Relaxed point defects in Ru3SeS5 (P212121)

Each is one defect in a periodic cell, named by the atoms that it adds and removes. Nearby atoms may have rearranged, and its site needn't be the most stable one. Unless it was free, the lattice is the bulk crystal's, which may come from another functional.

One interstitial Ru atom (Ru49S80Se16, charge +4), loosely relaxed in r2SCAN:
145
Lattice="0 11.3826 0 -11.3819 5.6913 0 0 0 17.0771" pbc="T T T"
Ru -5.654 11.389 0.041
Ru -11.376 5.692 0.058
Ru -11.307 11.362 0.062
S -0.619 2.207 0.649
S -2.063 5.017 0.646
S -0.613 7.906 0.65
S -2.19 10.724 0.64
S -7.89 10.776 0.635
S -6.336 13.58 0.645
S -8.153 4.946 0.724
S -6.372 8.217 0.656
Ru -6.505 6.237 1.584
S -4.782 4.826 1.986
Se -3.465 2.143 2.162
Se -9.241 7.915 2.201
Se -3.499 7.869 2.182
S -5.037 10.749 2.243
Se -9.201 13.567 2.192
S -10.734 10.731 2.254
S -10.828 16.415 2.264
Ru -2.801 5.619 2.829
Ru -5.704 14.215 2.808
Ru -0.052 2.849 2.877
Ru -8.615 5.67 2.922
Ru -0.049 8.54 2.872
Ru -5.78 8.562 2.89
Ru -8.53 11.344 2.858
Ru -2.842 11.316 2.856
S -0.664 0.629 3.52
S -2.19 3.469 3.545
S -0.624 6.313 3.509
S -2.205 9.163 3.546
S -6.334 12.004 3.505
S -7.926 9.216 3.567
S -7.884 14.849 3.558
S -6.525 6.466 3.783
S -5.06 3.461 5.045
S -3.507 6.318 4.997
S -9.202 12.02 5.027
S -3.511 12.015 5.02
S -9.257 6.354 5.094
S -10.772 9.165 5.078
S -5.067 9.172 5.094
S -10.768 14.847 5.075
Ru -2.875 2.794 5.685
Ru -11.377 5.695 5.697
Ru -5.683 5.692 5.682
Ru -8.579 8.498 5.716
Ru -2.881 8.479 5.685
Ru -11.359 11.387 5.685
Ru -5.671 11.389 5.677
Ru -8.56 14.176 5.695
S -0.669 2.189 6.321
S -0.662 7.876 6.314
S -6.347 13.573 6.3
Se -7.914 5.013 6.398
Se -2.211 5.025 6.363
S -6.364 7.9 6.36
Se -7.901 10.728 6.38
Se -2.224 10.708 6.376
S -3.516 2.192 7.906
S -5.07 5.057 7.924
S -9.213 7.891 7.927
S -3.517 7.884 7.91
S -10.77 10.755 7.913
S -5.077 10.76 7.915
S -9.211 13.576 7.913
S -10.777 16.444 7.921
Ru -0.036 2.836 8.491
Ru -5.73 8.531 8.491
Ru -0.038 8.527 8.488
Ru -5.724 14.221 8.474
Ru -8.575 5.702 8.609
Ru -2.885 5.7 8.592
Ru -8.574 11.396 8.604
Ru -2.886 11.392 8.601
S -0.671 0.654 9.181
S -2.221 3.477 9.17
S -0.668 6.345 9.173
S -6.367 6.35 9.174
S -7.915 9.175 9.189
S -2.221 9.168 9.177
S -6.36 12.04 9.169
S -7.915 14.857 9.179
Se -5.041 3.509 10.7
Se -10.733 9.205 10.715
Se -5.035 9.211 10.713
Se -10.737 14.898 10.714
S -9.183 6.358 10.788
S -3.487 6.358 10.769
S -9.182 12.047 10.777
S -3.488 12.045 10.771
Ru -0.012 0.056 11.393
Ru -2.813 2.845 11.397
Ru -5.701 5.745 11.368
Ru -0.015 5.744 11.388
Ru -8.504 8.542 11.408
Ru -2.813 8.537 11.399
Ru -5.704 11.441 11.381
Ru -8.508 14.232 11.4
S -7.907 5.074 12.013
S -2.202 5.072 12.002
S -6.348 7.906 12.046
S -7.903 10.767 12.012
S -2.208 10.763 12.012
S -6.358 13.588 12.035
S -0.655 2.21 12.062
S -0.656 7.902 12.06
S -5.04 5.054 13.479
S -10.715 10.737 13.526
S -5.027 10.753 13.521
S -10.721 16.435 13.542
S -3.47 2.208 13.557
S -9.166 7.916 13.589
S -3.476 7.92 13.574
S -9.171 13.607 13.58
Ru -5.667 2.875 14.199
Ru -8.565 5.689 14.239
Ru -2.866 5.673 14.221
Ru -11.355 8.585 14.224
Ru -5.661 8.604 14.212
Ru -8.565 11.38 14.21
Ru -2.873 11.376 14.205
Ru -11.359 14.277 14.223
S -2.175 3.485 14.812
Se -6.311 6.377 14.828
S -7.89 9.206 14.823
S -2.181 9.196 14.818
S -7.887 14.88 14.828
Se -0.645 0.662 14.887
Se -0.6 6.344 14.884
Se -6.334 12.037 14.873
S -4.925 3.307 16.308
S -9.211 6.338 16.416
S -3.252 6.361 16.378
S -10.718 9.192 16.427
S -4.967 9.236 16.363
S -9.148 12.01 16.419
S -3.452 11.984 16.422
S -10.74 14.872 16.431
Ru -5.207 5.464 16.784
Ru -2.779 2.816 16.995
Ru -2.813 8.533 17.006
Ru -8.514 8.568 17.024
Ru -8.514 14.235 17.023

One interstitial Ru atom (Ru49S80Se16, charge -2), loosely relaxed in r2SCAN:
145
Lattice="0 11.3826 0 -11.3819 5.6913 0 0 0 17.0771" pbc="T T T"
Ru -11.316 11.364 0.048
Ru -5.648 11.405 0.032
Ru -0.012 11.379 0.054
S -0.638 2.199 0.65
S -2.09 5.01 0.623
S -0.637 7.886 0.646
S -6.365 7.958 0.597
S -7.861 10.729 0.634
S -2.194 10.71 0.641
S -6.338 13.59 0.645
S -8.1 4.966 0.788
Ru -6.553 6.149 1.815
S -4.801 4.823 2.016
Se -3.5 2.137 2.147
Se -3.527 7.848 2.154
Se -9.251 7.876 2.182
S -10.73 10.71 2.234
S -5.051 10.717 2.216
Se -9.212 13.549 2.18
S -10.855 16.399 2.247
Ru -2.786 5.613 2.833
Ru -5.716 14.187 2.83
Ru -0.057 2.848 2.871
Ru -0.062 8.528 2.863
Ru -5.747 8.591 2.865
Ru -8.538 11.327 2.851
Ru -2.863 11.317 2.852
Ru -8.746 5.632 2.964
S -0.703 0.63 3.515
S -2.191 3.473 3.536
S -0.64 6.316 3.503
S -2.216 9.156 3.531
S -6.361 12.022 3.506
S -7.908 9.21 3.555
S -7.902 14.864 3.577
S -6.588 6.516 3.918
S -5.065 3.473 5.038
S -3.528 6.307 4.985
S -9.211 12.02 5.006
S -3.535 12.018 4.999
S -9.285 6.347 5.095
S -10.758 9.166 5.053
S -5.063 9.17 5.051
S -10.767 14.849 5.059
Ru -2.885 2.785 5.683
Ru -8.593 8.488 5.724
Ru -2.892 8.467 5.68
Ru -11.355 11.377 5.678
Ru -5.677 11.378 5.678
Ru -0.01 11.377 5.708
Ru -8.572 14.164 5.706
Ru -5.667 5.668 5.765
S -0.687 2.172 6.323
S -0.673 7.859 6.31
S -6.36 13.556 6.307
Se -7.909 4.999 6.422
Se -2.204 5.012 6.363
S -6.381 7.876 6.392
Se -7.896 10.707 6.377
Se -2.233 10.692 6.368
S -3.531 2.175 7.885
S -5.043 5.035 7.921
S -9.227 7.868 7.908
S -3.532 7.865 7.89
S -10.751 10.74 7.891
S -5.065 10.742 7.891
S -9.22 13.558 7.9
S -10.765 16.431 7.905
Ru -0.036 2.834 8.487
Ru -5.723 8.536 8.499
Ru -0.033 8.525 8.485
Ru -5.72 14.212 8.484
Ru -8.577 5.697 8.621
Ru -2.875 5.698 8.595
Ru -8.568 11.393 8.601
Ru -2.885 11.389 8.595
S -0.68 0.663 9.187
S -2.204 3.486 9.178
S -6.372 6.358 9.198
S -0.668 6.354 9.177
S -7.892 9.186 9.198
S -2.206 9.177 9.179
S -6.365 12.046 9.178
S -7.895 14.869 9.196
Se -5.026 3.521 10.692
Se -10.713 9.215 10.701
Se -5.02 9.219 10.708
Se -10.717 14.908 10.706
S -9.181 6.371 10.781
S -3.484 6.366 10.753
S -9.176 12.061 10.768
S -3.489 12.057 10.759
Ru -0.008 0.061 11.388
Ru -2.802 2.85 11.384
Ru -5.691 5.749 11.367
Ru -0.001 5.75 11.376
Ru -8.49 8.547 11.402
Ru -2.798 8.545 11.393
Ru -5.695 11.446 11.378
Ru -8.491 14.238 11.399
S -7.877 5.072 12.031
S -2.184 5.066 11.995
S -7.88 10.767 12.023
S -2.194 10.762 12.019
S -6.346 13.595 12.048
S -0.651 2.212 12.063
S -6.34 7.901 12.06
S -0.646 7.903 12.064
S -4.993 5.06 13.48
S -10.689 10.746 13.524
S -5.012 10.759 13.518
S -10.702 16.445 13.538
S -3.467 2.216 13.554
S -9.159 7.916 13.576
S -3.461 7.92 13.559
S -9.156 13.613 13.584
Ru -5.64 2.899 14.188
Ru -8.549 5.699 14.215
Ru -2.815 5.696 14.176
Ru -11.347 8.599 14.213
Ru -5.646 8.614 14.194
Ru -8.54 11.389 14.206
Ru -2.861 11.389 14.197
Ru -11.34 14.291 14.221
S -2.151 3.516 14.82
S -7.862 9.217 14.835
S -2.164 9.212 14.828
Se -0.644 0.683 14.896
Se -6.293 6.392 14.865
Se -0.601 6.366 14.888
Se -6.319 12.071 14.885
S -7.856 14.912 14.852
S -4.909 3.462 16.308
S -3.348 6.336 16.325
S -9.219 6.369 16.389
S -10.697 9.201 16.422
S -4.966 9.265 16.357
S -9.142 12.019 16.422
S -3.465 12.023 16.411
S -10.721 14.889 16.433
Ru -5.343 5.594 16.87
Ru -2.778 2.825 16.99
Ru -2.806 8.539 16.995
Ru -8.52 8.563 16.993
Ru -8.514 14.242 17.03

One interstitial Ru atom (Ru49S80Se16, charge -4), loosely relaxed in r2SCAN:
145
Lattice="0 11.3826 0 -11.3819 5.6913 0 0 0 17.0771" pbc="T T T"
Ru -0.026 11.341 -0.001
Ru -11.369 11.373 0.035
Ru -5.691 5.68 0.058
Ru -5.683 11.367 0.056
S -0.771 2.163 0.53
S -7.875 5.002 0.645
S -2.195 5.01 0.632
S -6.357 7.904 0.648
S -0.655 7.88 0.644
S -7.885 10.69 0.645
S -2.193 10.699 0.634
S -6.368 13.576 0.648
Se -9.474 7.603 1.684
Se -3.566 2.152 2.147
S -5.062 5.015 2.234
Se -3.489 7.831 2.151
S -10.779 10.679 2.194
S -5.044 10.699 2.22
Se -9.217 13.519 2.158
S -10.762 16.346 2.213
Ru -0.276 2.783 2.638
Ru -8.521 5.587 2.84
Ru -2.855 11.302 2.839
Ru -2.839 5.615 2.854
Ru -5.675 8.53 2.862
Ru -0.043 8.514 2.858
Ru -8.514 11.326 2.863
Ru -5.761 14.21 2.855
S -0.697 0.609 3.459
S -2.21 3.47 3.536
S -6.345 6.311 3.497
S -0.649 6.295 3.491
S -2.178 9.162 3.528
S -6.342 12.021 3.505
S -7.888 14.866 3.555
S -7.618 9.318 3.734
Ru -9.469 8.232 3.816
S -5.054 3.462 5.033
S -3.498 6.326 5.003
S -9.199 6.406 5.033
S -9.195 12.015 5.011
S -3.504 12.012 4.997
S -10.724 14.866 5.045
S -4.985 9.163 5.063
S -10.758 9.259 5.175
Ru -2.885 2.775 5.691
Ru -11.343 5.696 5.694
Ru -5.634 5.676 5.692
Ru -2.837 8.485 5.69
Ru -11.354 11.409 5.705
Ru -5.634 11.389 5.695
Ru -8.544 14.147 5.706
Ru -8.368 8.483 6.012
S -0.639 7.887 6.309
S -6.339 13.549 6.314
S -0.695 2.156 6.369
Se -7.856 4.966 6.414
Se -2.193 5.01 6.373
S -6.254 7.83 6.389
Se -2.178 10.708 6.367
Se -7.841 10.74 6.452
S -3.519 2.179 7.894
S -5.036 5.042 7.893
S -3.49 7.875 7.902
S -5.031 10.74 7.9
S -10.74 10.758 7.921
S -9.199 13.563 7.904
S -10.726 16.44 7.89
S -9.199 7.845 7.979
Ru -0.031 2.832 8.528
Ru -5.668 8.526 8.512
Ru -0.012 8.541 8.483
Ru -5.709 14.214 8.487
Ru -8.549 5.693 8.637
Ru -2.866 5.702 8.6
Ru -8.555 11.419 8.634
Ru -2.868 11.396 8.597
S -0.667 0.668 9.2
S -2.2 3.489 9.196
S -6.346 6.357 9.204
S -0.661 6.362 9.189
S -2.185 9.185 9.195
S -6.353 12.06 9.202
S -7.883 14.868 9.203
S -7.857 9.197 9.263
Se -5.032 3.527 10.706
Se -10.712 9.223 10.719
Se -5.02 9.224 10.727
Se -10.715 14.909 10.706
S -9.181 6.372 10.777
S -3.49 6.369 10.77
S -9.189 12.065 10.786
S -3.496 12.06 10.761
Ru -0.01 0.057 11.384
Ru -2.817 2.852 11.393
Ru -5.697 5.751 11.389
Ru -0.011 5.757 11.394
Ru -2.805 8.546 11.405
Ru -8.491 8.554 11.424
Ru -5.699 11.449 11.395
Ru -8.5 14.235 11.404
S -7.883 5.064 12.023
S -2.201 5.067 12.032
S -7.887 10.767 12.045
S -2.197 10.757 12.029
S -0.673 2.203 12.059
S -6.349 7.899 12.084
S -0.662 7.901 12.072
S -6.359 13.592 12.076
S -5.033 5.051 13.54
S -10.722 10.747 13.524
S -5.031 10.742 13.537
S -10.719 16.426 13.523
S -3.509 2.217 13.566
S -9.194 7.908 13.554
S -3.489 7.908 13.579
S -9.191 13.603 13.581
Ru -5.692 2.903 14.222
Ru -8.569 5.679 14.184
Ru -2.885 5.692 14.207
Ru -11.376 8.601 14.188
Ru -5.671 8.595 14.215
Ru -8.57 11.392 14.2
Ru -2.889 11.384 14.199
Ru -11.371 14.284 14.217
S -2.206 3.518 14.826
S -7.856 9.235 14.796
S -2.191 9.212 14.843
S -7.89 14.9 14.844
Se -0.67 0.678 14.877
Se -6.356 6.37 14.908
Se -0.664 6.37 14.898
Se -6.358 12.062 14.91
S -9.209 6.317 16.301
S -10.718 9.224 16.337
S -5.062 3.516 16.425
S -3.496 6.328 16.422
S -5.023 9.195 16.429
S -9.185 12.023 16.423
S -3.518 12.018 16.4
S -10.717 14.884 16.417
Ru -8.502 8.574 16.885
Ru -2.872 2.843 16.972
Ru -2.82 8.543 17.011
Ru -8.527 14.231 17.015

One interstitial Ru atom (Ru49S80Se16, charge +3, atomic moments summing to 0.9 μB), loosely relaxed in r2SCAN:
145
Lattice="0 11.3826 0 -11.3819 5.6913 0 0 0 17.0771" pbc="T T T"
Ru -5.648 11.393 0.034
Ru -11.319 11.36 0.055
Ru -11.373 17.068 0.053
S -0.617 2.201 0.645
S -2.089 5.01 0.625
S -0.624 7.894 0.642
S -6.35 8.192 0.627
S -2.193 10.717 0.633
S -7.886 10.775 0.632
S -6.32 13.587 0.637
S -8.134 4.954 0.719
Ru -6.545 6.276 1.668
S -4.824 4.84 2.008
Se -3.475 2.14 2.157
Se -9.247 7.909 2.201
Se -3.514 7.86 2.17
S -10.744 10.728 2.247
S -5.042 10.747 2.237
Se -9.205 13.564 2.188
S -10.835 16.407 2.259
Ru -2.816 5.615 2.827
Ru -5.709 14.216 2.817
Ru -0.057 2.85 2.875
Ru -8.646 5.662 2.946
Ru -0.056 8.535 2.869
Ru -5.786 8.571 2.898
Ru -8.538 11.34 2.861
Ru -2.848 11.311 2.857
S -0.672 0.625 3.514
S -2.201 3.467 3.536
S -0.632 6.31 3.501
S -2.214 9.154 3.537
S -6.341 12.003 3.499
S -7.934 9.216 3.565
S -7.897 14.85 3.56
S -6.546 6.478 3.836
S -5.065 3.459 5.048
S -3.516 6.314 4.996
S -9.209 12.017 5.025
S -3.517 12.013 5.016
S -9.268 6.348 5.104
S -10.775 9.161 5.074
S -5.07 9.17 5.094
S -10.773 14.842 5.072
Ru -2.876 2.789 5.683
Ru -5.685 5.692 5.706
Ru -8.583 8.495 5.72
Ru -2.885 8.473 5.681
Ru -11.367 11.381 5.681
Ru -5.675 11.385 5.676
Ru -0.003 11.381 5.698
Ru -8.562 14.17 5.697
S -0.673 2.185 6.32
S -0.664 7.871 6.312
S -6.349 13.569 6.302
Se -7.918 5.007 6.406
Se -2.216 5.02 6.36
S -6.365 7.902 6.372
Se -7.904 10.726 6.378
Se -2.23 10.703 6.371
S -3.518 2.192 7.903
S -5.064 5.052 7.936
S -9.216 7.89 7.929
S -3.518 7.883 7.907
S -10.767 10.754 7.909
S -5.075 10.759 7.913
S -9.212 13.576 7.913
S -10.777 16.443 7.92
Ru -0.039 2.836 8.49
Ru -5.729 8.531 8.495
Ru -0.039 8.528 8.486
Ru -5.725 14.219 8.479
Ru -8.573 5.703 8.611
Ru -2.88 5.703 8.589
Ru -8.57 11.399 8.6
Ru -2.883 11.393 8.595
S -0.669 0.654 9.183
S -2.22 3.477 9.17
S -6.363 6.349 9.18
S -0.663 6.345 9.173
S -7.912 9.178 9.191
S -2.22 9.17 9.175
S -6.357 12.038 9.172
S -7.913 14.859 9.183
Se -5.035 3.51 10.7
Se -10.726 9.207 10.712
Se -5.029 9.212 10.716
Se -10.73 14.9 10.712
S -9.178 6.358 10.79
S -3.48 6.355 10.764
S -9.175 12.048 10.777
S -3.483 12.044 10.769
Ru -0.007 0.057 11.395
Ru -2.808 2.843 11.39
Ru -5.694 5.746 11.371
Ru -0.004 5.746 11.383
Ru -8.497 8.541 11.405
Ru -2.805 8.537 11.394
Ru -5.698 11.441 11.383
Ru -8.501 14.232 11.4
S -7.897 5.073 12.016
S -2.193 5.068 11.988
S -6.34 7.906 12.049
S -7.893 10.768 12.013
S -2.202 10.762 12.01
S -6.349 13.592 12.037
S -0.649 2.212 12.059
S -0.647 7.903 12.057
S -5.011 5.055 13.483
S -10.701 10.742 13.527
S -5.017 10.756 13.523
S -10.712 16.437 13.546
S -3.46 2.213 13.559
S -9.157 7.919 13.59
S -3.459 7.918 13.568
S -9.161 13.612 13.584
Ru -5.652 2.885 14.193
Ru -8.55 5.694 14.234
Ru -2.833 5.683 14.187
Ru -11.348 8.59 14.217
Ru -5.653 8.606 14.207
Ru -8.549 11.386 14.206
Ru -2.862 11.377 14.202
Ru -11.35 14.28 14.22
S -2.163 3.492 14.811
Se -6.3 6.376 14.835
S -7.879 9.211 14.827
S -2.178 9.192 14.819
S -7.873 14.888 14.836
Se -0.637 0.666 14.888
Se -0.6 6.349 14.879
Se -6.321 12.051 14.876
S -4.903 3.359 16.307
S -3.316 6.313 16.348
S -9.206 6.344 16.416
S -10.717 9.189 16.427
S -4.957 9.246 16.354
S -9.148 12.009 16.42
S -3.448 11.994 16.417
S -10.733 14.868 16.431
Ru -5.305 5.488 16.838
Ru -2.771 2.811 16.999
Ru -2.819 8.53 17.006
Ru -8.514 8.574 17.026
Ru -8.508 14.235 17.028

One interstitial Ru atom (Ru49S80Se16, charge +1, atomic moments summing to 0.9 μB), loosely relaxed in r2SCAN:
145
Lattice="0 11.3826 0 -11.3819 5.6913 0 0 0 17.0771" pbc="T T T"
Ru -0.248 5.943 0.02
Ru -11.353 5.679 0.058
Ru -5.667 5.671 0.055
Ru -5.571 11.362 0.054
Ru -9.531 10.501 0.49
S -2.175 10.749 0.634
S -6.321 13.581 0.631
S -0.654 2.194 0.664
S -7.859 4.999 0.657
S -2.253 5.084 0.673
S -6.242 7.825 0.677
S -0.706 8.005 0.66
S -7.435 10.483 0.872
Se -3.489 2.179 2.174
S -5.059 5.011 2.243
Se -9.165 7.802 2.204
Se -3.486 7.872 2.185
Se -9.185 13.528 2.165
S -10.733 16.395 2.238
S -10.826 10.722 2.271
S -4.963 10.702 2.267
Ru -0.039 2.834 2.855
Ru -8.52 5.599 2.864
Ru -2.867 5.643 2.874
Ru -5.696 8.502 2.882
Ru -0.043 8.535 2.866
Ru -8.486 11.286 2.894
Ru -2.811 11.331 2.859
Ru -5.727 14.204 2.859
S -0.619 0.617 3.495
S -2.192 3.479 3.542
S -6.327 6.286 3.503
S -2.183 9.181 3.548
S -6.299 11.989 3.507
S -7.881 14.826 3.533
S -0.714 6.356 3.568
S -7.864 9.126 3.575
S -9.191 6.307 5.021
S -3.516 6.326 5.031
S -9.206 12.017 5.025
S -3.493 12.016 5.018
S -5.06 3.456 5.056
S -10.755 9.154 5.061
S -5.053 9.151 5.071
S -10.748 14.842 5.061
Ru -2.865 2.791 5.692
Ru -11.346 5.686 5.682
Ru -5.663 5.683 5.687
Ru -8.556 8.469 5.697
Ru -2.865 8.484 5.699
Ru -11.367 11.39 5.704
Ru -5.655 11.377 5.683
Ru -8.559 14.161 5.691
S -0.651 2.182 6.305
S -6.344 7.865 6.313
S -0.655 7.876 6.318
S -6.341 13.56 6.304
Se -7.893 5.009 6.369
Se -2.209 5.022 6.378
Se -7.891 10.705 6.368
Se -2.198 10.714 6.371
S -3.513 2.19 7.903
S -5.07 5.059 7.905
S -9.208 7.878 7.909
S -3.514 7.882 7.905
S -10.757 10.748 7.908
S -5.068 10.751 7.906
S -9.207 13.571 7.903
S -10.76 16.443 7.902
Ru -0.033 2.837 8.483
Ru -5.722 8.525 8.483
Ru -0.033 8.531 8.481
Ru -5.722 14.217 8.48
Ru -8.57 5.698 8.596
Ru -2.882 5.701 8.602
Ru -8.571 11.39 8.596
Ru -2.878 11.393 8.597
S -0.668 0.658 9.17
S -2.22 3.479 9.179
S -6.359 6.346 9.173
S -0.667 6.349 9.176
S -7.909 9.166 9.175
S -2.22 9.171 9.177
S -6.357 12.037 9.172
S -7.907 14.858 9.17
Se -5.049 3.518 10.71
Se -10.735 9.216 10.71
Se -5.047 9.214 10.708
Se -10.734 14.909 10.701
S -9.185 6.362 10.767
S -3.498 6.363 10.772
S -9.187 12.05 10.769
S -3.493 12.053 10.773
Ru -0.017 0.066 11.379
Ru -2.821 2.858 11.397
Ru -5.715 5.749 11.382
Ru -0.026 5.757 11.391
Ru -8.505 8.543 11.392
Ru -2.822 8.551 11.394
Ru -5.71 11.444 11.385
Ru -8.509 14.239 11.388
S -0.669 2.221 12.047
S -7.907 5.08 12.008
S -2.227 5.085 12.014
S -0.669 7.921 12.049
S -7.899 10.764 12.012
S -2.217 10.775 12.012
S -6.351 7.905 12.056
S -6.357 13.596 12.063
S -5.056 5.05 13.535
S -10.738 10.766 13.541
S -5.042 10.762 13.543
S -9.194 13.628 13.545
S -10.723 16.457 13.526
S -3.488 2.237 13.585
S -9.164 7.915 13.57
S -3.496 7.929 13.573
Ru -5.686 2.897 14.224
Ru -8.566 5.686 14.206
Ru -2.911 5.705 14.192
Ru -11.361 8.596 14.209
Ru -5.672 8.597 14.214
Ru -0.004 8.631 14.194
Ru -8.606 11.411 14.171
Ru -2.875 11.402 14.205
S -2.199 3.53 14.835
Se -0.745 6.445 14.841
S -7.862 9.185 14.811
S -2.208 9.229 14.828
S -7.892 14.893 14.823
Se -0.643 0.671 14.885
Se -6.339 6.357 14.892
Se -6.352 12.044 14.909
S -9.387 12.239 16.229
S -10.593 8.954 16.334
S -5.033 3.487 16.433
S -9.151 6.227 16.428
S -3.524 6.332 16.425
S -4.992 9.188 16.412
S -3.429 12.05 16.414
S -10.728 14.934 16.415
Ru -2.801 2.876 17.017
Ru -8.385 8.359 17.032
Ru -2.824 8.585 17.015
Ru -8.521 14.253 16.999

One interstitial Se atom (Ru48S80Se17, charge +2), loosely relaxed in r2SCAN:
145
Lattice="0 11.3826 0 -11.3819 5.6913 0 0 0 17.0771" pbc="T T T"
Ru -5.671 5.676 0.048
Ru -0.16 5.745 0.035
Ru -5.505 11.385 0.036
Ru -11.352 5.678 0.051
S -0.666 2.195 0.646
S -2.265 5.041 0.648
S -6.293 7.815 0.645
S -0.669 7.925 0.648
Se -9.179 10.7 0.616
S -2.159 10.727 0.629
S -6.305 13.601 0.622
S -7.863 5.038 0.652
S -7.13 10.372 1.027
Se -3.496 2.176 2.178
S -5.067 5.02 2.238
Se -9.208 7.844 2.196
Se -3.498 7.866 2.176
Se -9.19 13.579 2.178
S -10.736 16.404 2.234
S -4.901 10.711 2.284
S -10.975 10.768 2.386
Ru -0.062 2.849 2.88
Ru -8.525 5.627 2.853
Ru -2.886 5.641 2.867
Ru -5.703 8.503 2.884
Ru -0.042 8.536 2.871
Ru -8.524 11.334 2.914
Ru -2.796 11.329 2.867
Ru -5.736 14.214 2.863
S -0.611 0.615 3.497
S -2.22 3.476 3.55
S -6.334 6.301 3.501
S -2.183 9.174 3.547
S -6.3 12.016 3.526
S -7.877 14.861 3.541
S -0.732 6.357 3.578
S -7.88 9.138 3.596
S -9.197 6.317 5.022
S -3.524 6.326 5.028
S -9.206 12.033 5.045
S -3.489 12.015 5.023
S -5.066 3.46 5.06
S -5.055 9.15 5.063
S -10.769 9.15 5.08
S -10.749 14.85 5.062
Ru -2.874 2.789 5.695
Ru -11.35 5.687 5.678
Ru -5.669 5.688 5.686
Ru -8.564 8.474 5.701
Ru -2.868 8.482 5.694
Ru -11.369 11.391 5.709
Ru -5.66 11.381 5.681
Ru -8.558 14.173 5.688
S -0.661 2.177 6.31
S -6.348 7.867 6.312
S -0.658 7.881 6.318
S -6.343 13.566 6.31
Se -7.897 5.02 6.369
Se -2.216 5.02 6.38
Se -7.888 10.705 6.376
Se -2.199 10.71 6.373
S -3.514 2.187 7.906
S -5.076 5.057 7.906
S -9.21 7.877 7.913
S -3.517 7.879 7.905
S -10.761 10.746 7.912
S -5.068 10.747 7.907
S -9.207 13.574 7.905
S -10.763 16.442 7.903
Ru -0.036 2.832 8.481
Ru -5.725 8.522 8.481
Ru -0.036 8.527 8.48
Ru -5.723 14.213 8.482
Ru -8.573 5.698 8.595
Ru -2.886 5.698 8.6
Ru -8.571 11.391 8.594
Ru -2.879 11.388 8.596
S -0.669 0.651 9.169
S -2.223 3.474 9.175
S -6.361 6.343 9.172
S -0.671 6.345 9.171
S -7.911 9.165 9.173
S -2.221 9.165 9.175
S -6.357 12.034 9.171
S -7.907 14.858 9.166
Se -5.05 3.515 10.709
Se -10.738 9.207 10.703
Se -5.048 9.206 10.708
Se -10.738 14.897 10.703
S -9.187 6.353 10.767
S -3.498 6.354 10.772
S -9.188 12.046 10.767
S -3.494 12.044 10.768
Ru -0.019 0.053 11.375
Ru -2.823 2.846 11.388
Ru -5.714 5.746 11.382
Ru -0.025 5.747 11.379
Ru -8.511 8.538 11.389
Ru -2.823 8.541 11.392
Ru -5.71 11.437 11.382
Ru -8.511 14.235 11.384
S -0.672 2.206 12.033
S -7.908 5.077 12.004
S -2.227 5.072 12.007
S -7.898 10.755 11.996
S -2.217 10.762 12.004
S -6.357 7.9 12.055
S -0.668 7.903 12.05
S -6.357 13.593 12.056
S -5.053 5.051 13.531
S -10.744 10.746 13.521
S -5.033 10.753 13.533
S -9.179 13.63 13.537
S -10.725 16.437 13.524
S -3.492 2.221 13.571
S -9.188 7.914 13.563
S -3.49 7.918 13.572
Ru -5.686 2.895 14.219
Ru -0.013 2.881 14.193
Ru -8.571 5.698 14.202
Ru -2.903 5.688 14.195
Ru -5.672 8.596 14.216
Ru -8.574 11.39 14.167
Ru -2.866 11.38 14.195
Ru -11.371 14.289 14.206
S -2.227 3.503 14.814
S -7.894 9.198 14.814
S -2.195 9.199 14.823
S -7.88 14.912 14.815
Se -0.646 0.652 14.872
Se -6.339 6.361 14.885
Se -0.701 6.373 14.857
Se -6.328 12.041 14.9
S -9.301 12.283 16.155
S -10.857 9.095 16.35
S -5.03 3.495 16.424
S -9.174 6.295 16.408
S -3.497 6.32 16.419
S -4.966 9.177 16.389
S -3.397 12.042 16.394
S -10.728 14.913 16.417
Ru -2.829 2.857 17.016
Ru -8.523 8.479 16.997
Ru -2.818 8.549 17.009
Ru -8.507 14.279 16.998
